Relaxed structures from a DFT study of these cases:
- Mg on Ti's site in TiSi2 (Fddd)
- Mg on Si's site in TiSi2 (Fddd)

They can include metastable forms and reference structures, such as a clean host or a free molecule. Learned potentials proposed many of the starting structures, and made any amorphous part.

A periodic cell (MgSi128Ti63), relaxed in r2SCAN:
192
Lattice="9.5576 8.2293 8.5228 -9.5576 -8.2293 8.5228 9.5576 -8.2293 -8.5228" pbc="T T T"
Si 8.363 -8.951 -6.393
Ti 8.362 -6.189 -6.391
Si 4.784 -11.013 -4.267
Si 7.17 -9.57 -4.263
Ti 4.779 -8.231 -4.261
Si 7.167 -6.9 -4.26
Si 4.779 -5.451 -4.262
Si 9.548 -5.445 -4.266
Ti 11.939 -4.122 -4.255
Ti 3.587 -10.278 -2.151
Si 3.583 -13.058 -2.138
Si 5.981 -8.945 -2.135
Si 3.583 -7.509 -2.135
Si 8.368 -7.506 -2.132
Ti 5.977 -6.172 -2.129
Ti 10.753 -6.16 -2.138
Si 3.583 -4.831 -2.132
Si 8.364 -4.829 -2.123
Si 13.141 -4.835 -2.127
Si 5.973 -3.387 -2.127
Si 10.756 -3.384 -2.108
Ti 13.145 -2.066 -2.111
Ti 8.36 -2.049 -2.111
Si 2.412 -11.05 -0.071
Si 0.003 -15.127 -0.002
Si 2.399 -13.674 0.004
Ti 0.008 -12.351 -0.007
Ti 4.774 -12.337 0.002
Si 4.789 -9.578 -0.018
Ti 2.382 -8.222 -0.007
Ti 7.173 -8.223 -0.004
Si 4.777 -6.889 0.003
Si 9.56 -6.892 -0.002
Si 7.167 -5.45 0.003
Si 11.946 -5.453 0.001
Si 2.387 -5.446 -0.002
Ti 4.776 -4.118 0.001
Ti 9.555 -4.118 0.011
Ti 14.336 -4.113 -0.001
Si 2.39 -2.775 0
Si 7.163 -2.784 0.006
Si 11.949 -2.777 0.013
Si 0 -1.339 0
Si 4.777 -1.34 0.001
Si 9.556 -1.338 0.013
Si 14.342 -1.331 0.006
Ti 2.391 -0.01 -0.002
Ti 7.168 -0.002 -0.001
Ti 11.95 0.003 0.011
Si 1.195 -13.172 2.131
Si -1.272 -11.683 2.103
Mg 1.195 -10.287 2.131
Ti 5.966 -10.287 2.131
Si 3.661 -8.89 2.103
Si 8.362 -8.946 2.128
Si 5.98 -7.5 2.129
Si 1.195 -7.401 2.131
Ti -1.196 -6.155 2.13
Ti 3.585 -6.155 2.132
Ti 8.364 -6.171 2.13
Si 1.195 -4.826 2.131
Si 5.974 -4.835 2.133
Si 10.752 -4.836 2.131
Si -1.195 -3.393 2.131
Si 3.584 -3.393 2.13
Si 8.359 -3.393 2.132
Si 13.146 -3.393 2.129
Ti 1.195 -2.057 2.131
Ti 5.973 -2.057 2.131
Ti 10.752 -2.057 2.131
Ti 15.532 -2.057 2.131
Si 3.584 -0.722 2.131
Si 8.359 -0.722 2.129
Si 13.146 -0.722 2.132
Si 1.195 0.711 2.131
Si 5.974 0.72 2.128
Si 10.752 0.721 2.131
Si 15.53 0.72 2.133
Ti 3.585 2.041 2.13
Ti 8.364 2.056 2.131
Ti 13.14 2.056 2.13
Si 3.661 -11.683 2.158
Si -1.272 -8.89 2.158
Si 9.556 -2.777 4.249
Si 11.949 -1.338 4.249
Ti -2.384 -12.337 4.259
Si -0.022 -11.05 4.332
Si 4.789 -10.995 4.279
Si -2.4 -9.578 4.279
Si 7.175 -9.566 4.258
Si 2.412 -9.523 4.332
Ti -4.783 -8.223 4.266
Ti 0.008 -8.222 4.268
Ti 4.774 -8.237 4.259
Si -2.388 -6.889 4.258
Si 2.399 -6.899 4.257
Si 7.168 -6.893 4.261
Si -4.777 -5.45 4.259
Si 9.559 -5.453 4.26
Si 0.003 -5.446 4.264
Si 4.78 -5.444 4.262
Ti -2.387 -4.118 4.261
Ti 2.391 -4.105 4.264
Ti 7.168 -4.113 4.262
Ti 11.95 -4.118 4.25
Si 0 -2.775 4.262
Si 4.777 -2.774 4.26
Si 2.39 -1.339 4.262
Si 7.163 -1.331 4.255
Ti -0.002 -0.01 4.264
Ti 4.776 0.003 4.261
Ti 9.555 0.003 4.25
Si 2.387 1.332 4.264
Si 7.167 1.335 4.259
Si 11.946 1.339 4.26
Si 4.777 2.774 4.258
Si 9.56 2.778 4.264
Ti 7.173 4.109 4.266
Ti -5.975 -10.284 6.392
Si 1.191 -8.96 6.415
Si 5.974 -8.957 6.396
Si -3.592 -8.945 6.397
Si -5.979 -7.506 6.393
Si -1.194 -7.509 6.396
Si 3.583 -7.515 6.4
Si 8.364 -7.513 6.391
Ti -3.587 -6.172 6.391
Ti 1.194 -6.184 6.385
Ti 5.97 -6.172 6.394
Ti 10.752 -6.16 6.399
Si -1.193 -4.831 6.393
Si 3.579 -4.838 6.391
Si 8.364 -4.835 6.388
Si -3.584 -3.387 6.389
Si 1.195 -3.396 6.394
Si 5.966 -3.399 6.388
Si 10.749 -3.384 6.369
Ti -1.193 -2.054 6.392
Ti 3.582 -2.06 6.392
Ti 8.36 -2.066 6.372
Si 1.195 -0.718 6.394
Si 5.973 -0.727 6.389
Si 10.756 -0.731 6.369
Si 3.583 0.717 6.393
Si 8.364 0.714 6.385
Ti 10.753 2.046 6.399
Ti 5.977 2.057 6.391
Si 8.368 3.391 6.393
Si 5.981 4.83 6.397
Si 10.752 4.833 6.391
Ti 8.365 6.169 6.392
Ti 7.171 -8.226 8.523
Si -4.778 -6.9 8.522
Si 0.001 -6.891 8.524
Si 4.78 -6.894 8.526
Si -2.389 -5.451 8.523
Si 2.387 -5.452 8.52
Si 7.17 -5.455 8.526
Ti -0.003 -4.114 8.524
Ti 4.774 -4.121 8.518
Si -2.382 -2.778 8.526
Si 2.389 -2.778 8.524
Si 7.158 -2.766 8.505
Si 0 -1.336 8.524
Si 4.772 -1.337 8.526
Si 9.535 -1.294 8.452
Ti 2.392 -0.001 8.524
Ti 7.173 -0.007 8.525
Si 4.779 1.337 8.523
Si 9.548 1.33 8.527
Si 7.167 2.785 8.522
Ti 9.556 4.125 8.521
Si 7.17 5.455 8.524
Si -3.578 -4.843 10.655
Si 1.195 -4.834 10.654
Si 5.967 -4.843 10.652
Si -1.195 -3.398 10.656
Si 3.585 -3.398 10.651
Ti 1.195 -2.057 10.654
Ti 5.981 -2.057 10.654
Si 3.585 -0.716 10.656
Si 1.195 0.719 10.654
Si 5.967 0.729 10.655
Ti 3.583 2.058 10.654
Si 5.973 3.395 10.651
Ti 2.392 -4.114 12.783
Si 0 -2.778 12.783
Si 4.772 -2.778 12.781
Si 2.389 -1.336 12.783
Ti -0.003 -0.001 12.783
Si 2.387 1.337 12.787
Si 1.195 -0.718 14.913

A periodic cell (MgSi127Ti64), relaxed in r2SCAN:
192
Lattice="9.5576 8.2293 8.5228 -9.5576 -8.2293 8.5228 9.5576 -8.2293 -8.5228" pbc="T T T"
Si 8.395 -8.927 -6.365
Si 4.776 -11.009 -4.259
Si 7.16 -9.572 -4.255
Si 9.593 -5.53 -4.295
Ti 7.169 -4.128 -4.27
Ti 11.956 -4.111 -4.258
Ti 9.511 -8.26 -4.161
Si 7.158 -6.904 -4.249
Si 3.577 -13.065 -2.118
Ti 3.58 -10.29 -2.126
Si 5.965 -8.951 -2.123
Si 3.58 -7.511 -2.127
Si 8.347 -7.5 -2.098
Ti 5.966 -6.169 -2.125
Ti 10.75 -6.165 -2.106
Si 3.58 -4.834 -2.134
Si 8.37 -4.835 -2.143
Si 13.15 -4.828 -2.12
Si 5.979 -3.396 -2.136
Si 10.754 -3.395 -2.133
Ti 8.367 -2.06 -2.135
Ti 13.144 -2.055 -2.129
Si 2.354 -13.759 0.034
Si 2.387 -11.014 0.001
Si -0.001 -9.567 0
Si 4.775 -9.572 0.005
Ti 2.388 -8.235 0.001
Ti 7.16 -8.233 0.013
Si 0.002 -6.892 0.001
Si 4.776 -6.9 0.001
Si 9.556 -6.893 0.013
Si 2.392 -5.459 -0.001
Si 7.173 -5.453 -0.003
Si 11.952 -5.449 0.007
Ti 0.006 -4.107 0.01
Ti 4.785 -4.125 -0.008
Ti 9.559 -4.118 -0.003
Si 2.402 -2.792 -0.012
Si 7.171 -2.779 -0.003
Si 11.948 -2.776 0.001
Si 0.035 -1.289 0.032
Si 4.787 -1.343 -0.006
Si 9.56 -1.34 -0.002
Si 14.336 -1.336 0.003
Ti 11.946 -0.001 -0.001
Ti 16.718 -0.006 0.003
Ti -1.259 -14.364 2.12
Si 1.195 -13.012 2.131
Si -1.199 -11.615 2.129
Si 3.588 -11.615 2.132
Ti 1.195 -10.287 2.131
Ti 5.976 -10.284 2.135
Si -1.194 -8.951 2.129
Si 3.583 -8.951 2.133
Si 8.363 -8.948 2.134
Si 1.195 -7.514 2.131
Si 5.97 -7.509 2.135
Ti -1.193 -6.176 2.133
Ti 3.583 -6.176 2.129
Ti 8.36 -6.172 2.132
Si 1.195 -4.87 2.131
Si 5.973 -4.836 2.126
Si 10.752 -4.832 2.131
Si -1.204 -3.397 2.14
Si 3.594 -3.397 2.122
Si 8.366 -3.396 2.127
Si 13.139 -3.396 2.134
Ti 1.195 -2.156 2.131
Ti 5.971 -2.053 2.128
Ti 10.752 -2.057 2.131
Ti 15.533 -2.053 2.133
Si 3.552 -0.698 2.103
Si 8.366 -0.721 2.13
Si 13.139 -0.721 2.131
Mg 1.195 0.697 2.131
Si 5.979 0.72 2.125
Si 10.752 0.72 2.131
Si 15.526 0.72 2.137
Ti 8.368 2.057 2.132
Ti 13.137 2.057 2.13
Si 2.355 -1.289 4.229
Si 0.002 -11.014 4.26
Si 4.786 -11.002 4.266
Si -2.385 -9.572 4.256
Si 2.39 -9.567 4.262
Si 7.171 -9.563 4.268
Ti 0.001 -8.235 4.261
Ti 4.778 -8.228 4.264
Ti 9.553 -8.225 4.251
Si -2.387 -6.9 4.26
Si 2.388 -6.892 4.26
Si 7.162 -6.886 4.256
Si -0.003 -5.459 4.262
Si 4.774 -5.444 4.255
Si 9.553 -5.449 4.254
Ti -2.396 -4.125 4.27
Ti 2.384 -4.107 4.252
Ti 7.164 -4.109 4.254
Ti 11.946 -4.118 4.264
Si -0.013 -2.792 4.274
Si 4.774 -2.775 4.254
Si 9.556 -2.776 4.261
Si 7.169 -1.336 4.259
Si 11.945 -1.34 4.263
Ti 4.786 -0.006 4.258
Ti 9.559 -0.001 4.262
Ti 14.328 -0.002 4.266
Si 7.172 1.34 4.264
Si 11.945 1.337 4.262
Si 2.432 1.362 4.325
Si 4.794 2.778 4.283
Si 9.558 2.78 4.264
Si 14.331 2.776 4.26
Ti 7.176 4.12 4.271
Ti -5.97 -10.281 6.385
Si -3.576 -8.951 6.384
Si 1.196 -8.951 6.391
Si 5.972 -8.946 6.394
Si -5.958 -7.5 6.359
Si -1.19 -7.511 6.389
Si 3.581 -7.507 6.392
Si 8.357 -7.51 6.385
Ti -3.576 -6.169 6.387
Ti 1.194 -6.173 6.392
Ti 5.964 -6.168 6.382
Ti 10.755 -6.165 6.367
Si -1.191 -4.834 6.395
Si 3.576 -4.832 6.384
Si 8.355 -4.828 6.382
Si -3.59 -3.396 6.397
Si 1.193 -3.393 6.39
Si 5.967 -3.39 6.382
Si 10.751 -3.395 6.394
Ti -1.198 -2.051 6.4
Ti 8.36 -2.055 6.39
Ti 3.578 -2.049 6.379
Si 1.203 -0.714 6.422
Si 5.975 -0.717 6.391
Si 10.751 -0.722 6.393
Si 3.59 0.719 6.399
Si 8.366 0.722 6.392
Ti 5.983 2.062 6.403
Ti 10.753 2.056 6.392
Si 8.371 3.397 6.4
Si 5.98 4.839 6.402
Si 10.754 4.836 6.394
Ti 8.369 6.18 6.405
Ti -7.121 -8.26 8.422
Ti -2.381 -8.232 8.518
Si -4.769 -6.904 8.511
Si 0.002 -6.892 8.522
Si 4.775 -6.889 8.52
Si 9.515 -6.868 8.46
Si -2.384 -5.453 8.525
Si 7.153 -5.451 8.501
Si 2.389 -5.449 8.52
Ti -4.779 -4.128 8.532
Ti 0.002 -4.114 8.525
Ti 4.771 -4.11 8.513
Ti 9.549 -4.111 8.52
Si -2.389 -2.783 8.53
Si 2.388 -2.772 8.52
Si 7.161 -2.773 8.518
Si -0.002 -1.338 8.532
Si 4.776 -1.334 8.516
Ti 2.394 0.004 8.533
Ti 7.169 0.001 8.52
Si 4.785 1.343 8.528
Si 7.173 2.785 8.53
Ti 4.783 4.12 8.53
Si 7.173 5.454 8.53
Si 5.956 -4.832 10.646
Si 3.579 -3.393 10.649
Ti 5.971 -2.055 10.649
Si 5.977 0.721 10.649
Ti -5.909 -6.134 10.664
Si -3.567 -4.832 10.661
Si 1.195 -4.836 10.654
Si -1.19 -3.393 10.658
Ti 1.195 -2.058 10.654
Si 3.584 -0.718 10.651
Si 1.195 0.717 10.654
Ti 3.587 2.058 10.652
Si 5.974 3.394 10.658
Ti 2.388 -4.114 12.782
Si 0.002 -2.772 12.787
Si 4.778 -2.783 12.777
Si 2.391 -1.338 12.775
Ti 4.787 -0.004 12.771
Si 2.391 1.336 12.771
Si 4.774 2.777 12.787
Si 1.186 -0.714 14.885
